Relaxed structures: Pm-3m NiAl(110) on Fm-3m TiC(100)

5 cells of NiAl(110) on 6 of TiC(100), with [1-1-2] along [01-3]; the film is strained by +1.6% and −4.2% in the plane and +1.9% along its normal. The learned potential PET-MAD placed the film on the substrate, for up to three pairs of terminations. DFT then relaxed up to 6 Å on each side of the interface, with the rest of the substrate held and the rest of the film rigid, and the same atoms of each slab alone.

The interface (30 Al, 36 C, 30 Ni and 36 Ti atoms), relaxed in r2SCAN+rVV10:
132
Lattice="3.0589 6.1178 0 -6.1178 6.1178 0 0 0 38.4" pbc="T T F"
C -0.001 0 7.568
C -3.06 3.059 7.568
C -0.001 3.059 7.568
C -3.06 6.118 7.568
C -0.001 6.118 7.568
C -3.06 9.177 7.568
Ti -1.531 1.53 7.668
Ti -4.59 4.589 7.668
Ti -1.531 4.589 7.668
Ti 1.528 4.589 7.668
Ti -4.59 7.648 7.668
Ti -1.531 7.648 7.668
C -1.531 4.588 9.741
C 1.528 4.588 9.741
C -4.59 7.647 9.741
C -1.531 7.647 9.741
C 1.528 7.647 9.741
C -1.531 10.706 9.741
Ti -0.001 0.002 9.757
Ti -3.06 3.061 9.757
Ti -0.001 3.061 9.757
Ti -3.06 6.12 9.757
Ti -0.001 6.12 9.757
Ti -3.06 9.178 9.757
Ti -1.53 1.532 11.902
C 0 3.058 11.894
Ti -4.589 4.591 11.902
Ti -1.53 4.591 11.902
Ti 1.528 4.591 11.902
C -3.059 6.117 11.894
C 0 6.117 11.894
C 3.058 6.117 11.894
Ti -4.589 7.649 11.902
Ti -1.53 7.649 11.902
C -3.059 9.176 11.894
C 0 9.176 11.894
Ti -0.003 0.002 14.05
Ti -0.006 3.054 14.046
Ti -3.069 6.115 14.04
Ti 0.001 6.117 14.038
Ti -3.065 9.178 14.041
Ti -0.001 9.176 14.043
C -1.531 4.585 14.071
C 1.524 4.587 14.08
C -4.595 7.646 14.068
C -1.533 7.646 14.071
C 1.529 7.645 14.068
C -1.535 10.708 14.06
Ti -1.54 7.643 16.149
Ti -1.527 1.531 16.205
Ti -1.528 4.583 16.168
Ti 1.519 4.581 16.175
C -3.059 6.116 16.2
C -0.01 6.111 16.214
C 3.045 6.111 16.249
Ti -4.598 7.651 16.193
C -3.073 9.175 16.231
C -0.006 9.171 16.207
Ti -1.549 10.699 16.191
C 0 3.06 16.265
Ti -3.083 6.102 18.224
Ti -0.014 6.13 18.24
Ti -0.018 9.176 18.235
Ti 3.054 6.11 18.318
Ti -3.064 9.162 18.291
Ti -0.001 3.05 18.371
C -4.574 4.599 18.372
C -4.566 7.634 18.425
C 1.486 7.631 18.419
C -1.548 4.599 18.542
C 1.516 4.575 18.608
C -1.545 7.631 18.575
Ni -4.321 4.848 20.294
Ni -1.613 6.249 20.339
Ni 0.996 7.526 20.333
Al -1.943 3.847 20.523
Al -3.944 7.432 20.459
Al -1.386 8.591 20.529
Al 0.507 4.981 20.585
Ni -3.61 9.92 20.685
Ni 0.158 2.534 20.925
Al 2.915 6.217 20.957
Al -2.934 5.619 22.477
Al -0.468 6.833 22.53
Ni -0.169 9.295 22.533
Ni -0.818 4.401 22.627
Ni -2.597 8.04 22.562
Al -1.135 1.922 22.736
Ni 1.619 5.549 22.739
Al -2.281 10.497 22.654
Al 1.391 3.177 22.758
Ni -4.999 6.908 22.757
Ni -1.696 6.198 24.634
Ni 0.132 2.542 24.744
Al -2.025 3.762 24.68
Ni -4.131 5.035 24.672
Al 0.421 4.979 24.733
Al 2.895 6.215 24.723
Ni 0.731 7.395 24.716
Al -3.798 7.452 24.732
Al -1.374 8.663 24.657
Ni -3.502 9.893 24.743
Al -1.084 1.934 26.752
Al 1.363 3.158 26.752
Ni -0.777 4.382 26.762
Al -2.919 5.605 26.752
Ni 1.67 5.605 26.762
Ni -5.06 6.829 26.762
Al -0.472 6.828 26.752
Ni -2.613 8.052 26.762
Ni -0.166 9.276 26.762
Al -2.307 10.499 26.752
Ni 0.14 2.545 28.767
Al -2.001 3.769 28.817
Ni -4.142 4.992 28.767
Al 0.446 4.992 28.817
Ni -1.695 6.215 28.767
Al 2.893 6.216 28.817
Al -3.836 7.439 28.817
Ni 0.752 7.439 28.767
Al -1.389 8.663 28.817
Ni -3.53 9.886 28.767
Ni -0.777 4.381 30.783
Ni 1.671 5.605 30.783
Ni -5.059 6.829 30.783
Ni -2.612 8.052 30.783
Ni -0.165 9.276 30.783
Al -1.082 1.935 30.92
Al 1.365 3.159 30.92
Al -2.917 5.606 30.92
Al -0.47 6.83 30.92
Al -2.305 10.5 30.92

The strained slab of Pm-3m NiAl(110) alone (30 Al and 30 Ni atoms), relaxed in r2SCAN+rVV10:
60
Lattice="3.0589 6.1178 0 -6.1178 6.1178 0 0 0 24" pbc="T T F"
Al -2.027 3.76 6.763
Al 0.42 4.983 6.763
Al 2.867 6.207 6.763
Al -3.863 7.43 6.763
Al -1.416 8.654 6.763
Ni 0.114 2.536 6.966
Ni -4.169 4.983 6.966
Ni -1.721 6.207 6.966
Ni 0.726 7.43 6.966
Ni -3.557 9.877 6.966
Al -1.11 1.924 8.924
Al 1.337 3.148 8.924
Ni -0.804 4.371 8.915
Al -2.945 5.595 8.924
Ni 1.643 5.595 8.915
Ni -5.086 6.818 8.915
Al -0.498 6.819 8.924
Ni -2.639 8.042 8.915
Ni -0.192 9.266 8.915
Al -2.333 10.489 8.924
Ni 0.113 2.537 10.974
Al -2.028 3.76 10.977
Ni -4.169 4.984 10.974
Al 0.419 4.984 10.977
Ni -1.722 6.207 10.974
Al 2.867 6.207 10.977
Al -3.863 7.431 10.977
Ni 0.725 7.431 10.974
Al -1.416 8.654 10.977
Ni -3.557 9.878 10.974
Al -1.111 1.925 13.02
Al 1.337 3.148 13.02
Ni -0.804 4.372 13.03
Al -2.946 5.595 13.02
Ni 1.643 5.596 13.03
Ni -5.086 6.819 13.03
Al -0.499 6.819 13.02
Ni -2.639 8.043 13.03
Ni -0.192 9.266 13.03
Al -2.334 10.49 13.02
Ni 0.114 2.535 15.036
Ni -4.168 4.982 15.036
Ni -1.721 6.206 15.036
Ni 0.726 7.429 15.036
Ni -3.557 9.877 15.036
Al -2.027 3.759 15.085
Al 0.42 4.983 15.085
Al 2.867 6.206 15.085
Al -3.863 7.43 15.085
Al -1.416 8.653 15.085
Ni -0.803 4.372 17.051
Ni 1.644 5.595 17.051
Ni -5.086 6.819 17.051
Ni -2.639 8.043 17.051
Ni -0.192 9.266 17.051
Al -1.108 1.926 17.188
Al 1.339 3.15 17.188
Al -2.944 5.597 17.188
Al -0.497 6.82 17.188
Al -2.332 10.491 17.188
